Relaxed structures: Ibam SiSe2(010) on Fd-3m Si(100)

2 cells of SiSe2(010) on 5 of Si(100), with [10-1] along [01-3]; the film is strained by +3.8% and +1.1% in the plane and −1.8% along its normal. The learned potential PET-MAD placed the film on the substrate, for up to three pairs of terminations. DFT then relaxed up to 6 Å on each side of the interface, with the rest of the substrate held and the rest of the film rigid, and the same atoms of each slab alone.

The interface (10 H, 32 Se and 101 Si atoms), relaxed in r2SCAN+rVV10:
143
Lattice="3.8403 7.6806 0 -7.6806 3.8403 0 0 0 56" pbc="T T F"
H -1.918 1.659 7.244
H -5.758 5.5 7.244
H -1.918 5.5 7.244
H 1.923 5.5 7.244
H -1.918 9.34 7.244
H -5.766 3.691 8.394
H -1.926 3.691 8.394
H -5.766 7.531 8.394
H -1.926 7.531 8.394
H 1.915 7.531 8.394
Si -1.92 2.223 8.618
Si -5.761 6.063 8.618
Si -1.92 6.063 8.618
Si 1.92 6.063 8.618
Si -1.92 9.904 8.618
Si -0.001 1.895 9.909
Si -3.842 5.736 9.909
Si -0.001 5.736 9.909
Si -3.842 9.576 9.909
Si -0.001 9.576 9.909
Si -3.84 3.818 11.266
Si 0 3.818 11.266
Si -3.84 7.658 11.266
Si 0 7.658 11.266
Si -3.84 11.498 11.266
Si -5.761 3.842 12.622
Si -1.921 3.842 12.622
Si 1.92 3.842 12.622
Si -1.921 7.683 12.622
Si 1.92 7.683 12.622
Si -1.92 1.92 13.976
Si -5.76 5.76 13.976
Si -1.92 5.76 13.976
Si 1.92 5.76 13.976
Si -1.92 9.601 13.976
Si -3.84 1.92 15.334
Si 0 1.92 15.334
Si -3.84 5.76 15.334
Si 0 5.76 15.334
Si -3.84 9.601 15.334
Si 0 0 16.692
Si -3.84 3.84 16.692
Si 0 3.84 16.692
Si -3.84 7.681 16.692
Si 0 7.681 16.692
Si -5.76 3.84 18.049
Si -1.92 3.84 18.049
Si 1.92 3.84 18.049
Si -1.92 7.681 18.049
Si 1.92 7.681 18.049
Si -1.92 1.92 19.407
Si -5.76 5.76 19.407
Si -1.92 5.76 19.407
Si 1.92 5.76 19.407
Si -1.92 9.601 19.407
Si -3.84 1.92 20.765
Si 0 1.92 20.765
Si -3.84 5.76 20.765
Si 0 5.76 20.765
Si -3.84 9.601 20.765
Si 0 0 22.123
Si -3.84 3.84 22.123
Si 0 3.84 22.123
Si -3.84 7.681 22.123
Si 0 7.681 22.123
Si -5.76 3.84 23.48
Si -1.92 3.84 23.48
Si 1.92 3.84 23.48
Si -1.92 7.681 23.48
Si 1.92 7.681 23.48
Si -1.92 1.92 24.838
Si -5.76 5.76 24.838
Si -1.92 5.76 24.838
Si 1.92 5.76 24.838
Si -1.92 9.601 24.838
Si -0.012 1.883 26.185
Si -3.827 1.989 26.177
Si -3.839 5.758 26.236
Si 0.011 5.807 26.209
Si -3.853 9.524 26.177
Si 0.016 3.83 27.508
Si 0.037 7.792 27.537
Si -3.876 11.433 27.492
Si -3.805 3.853 27.632
Si -3.853 7.657 27.631
Si -5.81 3.714 28.844
Si 1.934 7.65 28.934
Si -1.879 7.831 28.903
Si -1.834 3.866 28.996
Si 1.862 3.933 28.969
Si -6.473 5.693 29.9
Si -1.043 5.897 29.928
Si -1.193 1.904 30.151
Si 1.307 5.819 30.284
Si -2.305 9.62 30.388
Se -3.926 2.143 31.335
Se -6.253 4.73 32.179
Se -4.599 8.196 32.333
Se -1.227 6.207 32.42
Si -0.797 1.654 32.526
Si -0.197 8.269 32.939
Si -5.741 6.588 33.487
Si -2.967 7.258 33.606
Se 1.864 7.796 33.766
Se -0.184 3.249 34.132
Se -1.67 8.85 34.605
Se -4.12 5.75 34.892
Se -3.089 2.762 36.922
Se -6.755 4.222 36.919
Se -0.995 6.142 36.919
Se -5.009 8.523 36.922
Si -4.925 3.492 38.1
Si -2.044 4.452 38.081
Si 0.836 5.412 38.1
Si -3.964 10.213 38.081
Se -0.21 3.725 39.261
Se -3.874 5.179 39.263
Se 1.886 7.099 39.263
Se -2.13 9.485 39.261
Se -2.915 2.302 41.654
Se -6.93 4.682 41.656
Se -1.169 6.603 41.656
Se -4.835 8.062 41.654
Si -1.084 1.572 42.834
Si -5.884 6.372 42.815
Si -3.004 7.332 42.834
Si -0.123 8.292 42.815
Se -0.034 3.258 43.997
Se -4.05 5.645 43.996
Se 1.71 7.565 43.996
Se -1.954 9.019 43.997
Se -3.081 2.781 46.426
Se -6.758 4.215 46.431
Se -0.997 6.135 46.431
Se -5.001 8.541 46.426
Si -4.92 3.495 47.608
Si -2.038 4.453 47.607
Si 0.84 5.415 47.608
Si -3.958 10.213 47.607
Se -0.205 3.759 48.8
Se -3.866 5.142 48.809
Se 1.894 7.062 48.809
Se -2.125 9.519 48.8

The strained slab of Ibam SiSe2(010) alone (32 Se and 16 Si atoms), relaxed in r2SCAN+rVV10:
48
Lattice="3.8403 7.6806 0 -7.6806 3.8403 0 0 0 30.24" pbc="T T F"
Se -2.924 2.265 6.782
Se -6.938 4.715 6.779
Se -1.178 6.635 6.779
Se -4.844 8.026 6.782
Si -1.091 1.569 7.973
Si -5.89 6.368 7.974
Si -3.011 7.329 7.973
Si -0.129 8.288 7.974
Se -0.048 3.245 9.15
Se -4.048 5.65 9.15
Se 1.712 7.57 9.15
Se -1.969 9.006 9.15
Se -3.082 2.76 11.573
Se -6.748 4.22 11.571
Se -0.988 6.14 11.571
Se -5.002 8.52 11.573
Si -2.037 4.449 12.733
Si -3.957 10.21 12.733
Si -4.918 3.49 12.752
Si 0.843 5.41 12.752
Se -0.203 3.722 13.913
Se -3.867 5.176 13.914
Se 1.893 7.096 13.914
Se -2.123 9.482 13.913
Se -2.908 2.299 16.305
Se -6.923 4.68 16.308
Se -1.162 6.6 16.308
Se -4.828 8.06 16.305
Si -1.077 1.569 17.486
Si -5.877 6.37 17.467
Si -2.997 7.33 17.486
Si -0.116 8.29 17.467
Se -0.027 3.256 18.649
Se -4.043 5.642 18.647
Se 1.717 7.562 18.647
Se -1.947 9.016 18.649
Se -3.074 2.778 21.078
Se -6.75 4.212 21.083
Se -0.99 6.132 21.083
Se -4.994 8.539 21.078
Si -4.913 3.492 22.26
Si -2.031 4.45 22.259
Si 0.847 5.412 22.26
Si -3.951 10.21 22.259
Se -0.198 3.756 23.452
Se -3.859 5.14 23.461
Se 1.901 7.06 23.461
Se -2.118 9.516 23.452
